Relaxed surfaces of Mo3P (I-42m)

Miller indices refer to the conventional cell with roughly a = 9.8 Å, c = 4.8 Å. A slab's termination, or an adsorbate's site, needn't be the most stable one. Unless it was free, the lattice is the bulk crystal's, which may come from another functional.

A (110) slab with N added as an adsorbate (Mo48NP16), relaxed in RPBE with the first 44 atoms held:
65
Lattice="2.4313 6.9821 0 -9.7251 0 0 0 0 27.1754" pbc="T T F"
Mo -5.933 0 6.422
Mo -1.07 0 6.422
P -7.367 2.02 6.489
P -2.505 2.02 6.489
P -4.936 4.962 6.489
P -0.073 4.962 6.489
Mo -4.924 2.529 6.582
Mo -0.061 2.529 6.582
Mo -7.355 4.453 6.582
Mo -2.492 4.453 6.582
Mo -8.474 0 7.491
Mo -3.612 0 7.491
Mo -8.395 2.738 8.801
Mo -3.533 2.738 8.801
Mo -5.964 4.244 8.801
Mo -1.102 4.244 8.801
Mo -6.06 1.313 8.858
Mo -1.197 1.313 8.858
Mo -3.628 5.669 8.858
Mo 1.234 5.669 8.858
Mo -8.605 0 10.095
Mo -3.742 0 10.095
P -7.314 2.018 10.914
P -2.451 2.018 10.914
P -4.883 4.964 10.914
P -0.02 4.964 10.914
Mo -4.859 2.483 11.305
Mo 0.003 2.483 11.305
Mo -7.29 4.499 11.305
Mo -2.428 4.499 11.305
Mo -6.132 0 11.643
Mo -1.269 0 11.643
Mo -8.563 0 13.032
Mo -3.7 0 13.032
Mo -7.29 2.483 13.371
Mo -2.428 2.483 13.371
Mo -4.859 4.499 13.371
Mo 0.003 4.499 13.371
P -4.883 2.018 13.761
P -0.02 2.018 13.761
P -7.314 4.964 13.761
P -2.451 4.964 13.761
Mo -6.174 0 14.581
Mo -1.311 0 14.581
Mo -8.508 1.301 15.822
Mo -3.612 1.322 15.823
Mo -3.509 4.228 15.849
Mo 1.306 4.21 15.835
Mo -6.035 5.663 15.793
Mo -5.964 2.741 15.872
Mo -1.093 2.726 15.878
Mo -1.178 5.656 15.851
Mo -3.673 6.98 17.173
Mo 1.294 6.911 17.258
P -7.22 4.881 17.998
Mo -7.403 2.505 18.089
Mo -2.522 2.55 18.059
Mo -4.879 4.416 18.065
P -2.482 4.982 18.076
P -4.995 2.003 18.229
Mo 0.003 4.441 18.168
Mo -8.375 0.002 18.276
Mo -3.557 0.051 18.339
P -0.115 2 18.257
N 0.343 6.12 19.101

A (110) slab with N added as an adsorbate (Mo48NP16), relaxed in RPBE with the first 44 atoms held:
65
Lattice="2.4313 6.9821 0 -9.7251 0 0 0 0 27.1754" pbc="T T F"
Mo -5.933 0 6.422
Mo -1.07 0 6.422
P -7.367 2.02 6.489
P -2.505 2.02 6.489
P -4.936 4.962 6.489
P -0.073 4.962 6.489
Mo -4.924 2.529 6.582
Mo -0.061 2.529 6.582
Mo -7.355 4.453 6.582
Mo -2.492 4.453 6.582
Mo -8.474 0 7.491
Mo -3.612 0 7.491
Mo -8.395 2.738 8.801
Mo -3.533 2.738 8.801
Mo -5.964 4.244 8.801
Mo -1.102 4.244 8.801
Mo -6.06 1.313 8.858
Mo -1.197 1.313 8.858
Mo -3.628 5.669 8.858
Mo 1.234 5.669 8.858
Mo -8.605 0 10.095
Mo -3.742 0 10.095
P -7.314 2.018 10.914
P -2.451 2.018 10.914
P -4.883 4.964 10.914
P -0.02 4.964 10.914
Mo -4.859 2.483 11.305
Mo 0.003 2.483 11.305
Mo -7.29 4.499 11.305
Mo -2.428 4.499 11.305
Mo -6.132 0 11.643
Mo -1.269 0 11.643
Mo -8.563 0 13.032
Mo -3.7 0 13.032
Mo -7.29 2.483 13.371
Mo -2.428 2.483 13.371
Mo -4.859 4.499 13.371
Mo 0.003 4.499 13.371
P -4.883 2.018 13.761
P -0.02 2.018 13.761
P -7.314 4.964 13.761
P -2.451 4.964 13.761
Mo -6.174 0 14.581
Mo -1.311 0 14.581
Mo -8.484 1.312 15.822
Mo -3.624 1.302 15.81
Mo 1.325 4.208 15.839
Mo -1.188 5.654 15.816
Mo -5.949 2.732 15.873
Mo -1.115 2.734 15.861
Mo -3.539 4.245 15.866
Mo -6.034 5.642 15.857
Mo -3.618 6.981 17.123
Mo -1.208 0.004 17.211
P -7.4 4.954 17.999
Mo -7.376 2.528 18.081
Mo -2.535 2.542 18.064
Mo -0.077 4.427 18.052
P -2.481 4.955 18.144
Mo -3.537 0.002 18.231
P -0.1 2 18.154
P -4.964 1.992 18.277
Mo -4.913 4.432 18.285
Mo -8.35 0.003 18.463
N -5.152 5.787 19.641
